Relaxed point defects in Ag2MgSiO4 (Pc)

Each is one defect in a periodic cell, named by the atoms that it adds and removes. Nearby atoms may have rearranged, and its site needn't be the most stable one. Unless it was free, the lattice is the bulk crystal's, which may come from another functional.

One O vacancy (Ag16Mg8O31Si8), relaxed in HSE06:
63
Lattice="-5.4144 5.5585 6.9465 0 11.117 0 -0.1097 -11.117 -13.8689" pbc="T T T"
Ag -0.14 -1.888 -12.192
O -1.29 -4.089 -11.864
O -1.212 -9.488 -11.845
Mg -0.107 -4.578 -10.392
Ag -2.836 -1.051 -10.36
O -0.453 -0.891 -10.042
O -0.482 -6.496 -9.941
O -0.472 -3.317 -8.929
Ag -2.3 2.067 -8.872
Ag -2.845 -3.794 -8.68
Si -0.131 3.828 -8.553
O -3.949 -1.615 -8.369
O -3.953 3.933 -8.376
Ag -0.111 1.366 -7.45
O -0.862 -1.115 -7.411
O -0.94 4.475 -7.302
Mg -2.768 -0.991 -6.952
Ag -5.478 1.059 -6.896
Mg -2.857 4.533 -6.887
O -3.208 -4.706 -6.481
O -3.209 0.854 -6.539
O -3.118 -2.222 -5.459
O -3.182 3.296 -5.42
Ag -5.485 -1.776 -5.261
Ag -0.09 -1.741 -5.258
Si -2.77 -3.798 -5.186
Si -2.788 1.713 -5.215
Ag -0.084 3.711 -5.199
O -1.178 1.56 -4.993
O -1.172 7.144 -4.905
O -3.621 1.154 -3.907
O -3.616 6.797 -3.88
Mg -0.084 1.02 -3.488
Ag -2.715 4.493 -3.454
Mg -5.484 6.513 -3.512
Ag -2.791 -1.07 -3.4
O -0.434 -0.854 -3.039
O -0.389 4.737 -3.049
O -0.438 2.261 -2.014
O -0.455 7.805 -1.967
Ag -2.796 1.742 -1.748
Si -5.477 3.813 -1.745
Si -0.029 3.824 -1.732
Ag -2.78 7.306 -1.736
Si -0.036 9.366 -1.722
O -3.871 3.941 -1.486
O -3.937 9.49 -1.387
O -0.875 4.375 -0.444
O -0.858 9.936 -0.423
Ag -5.441 1.12 0.048
Ag -0.016 1.079 -0.017
Mg -2.773 4.536 0.004
Mg -2.747 10.072 0.055
O -3.262 6.393 0.427
O -3.115 0.826 0.486
O -3.118 3.316 1.486
O -3.102 8.84 1.517
Si -2.781 7.252 1.744
Si -2.717 1.759 1.775
O -3.597 6.723 3.059
O -3.501 12.363 3.119
Ag -2.733 4.535 3.494
Mg -5.416 12.174 3.506
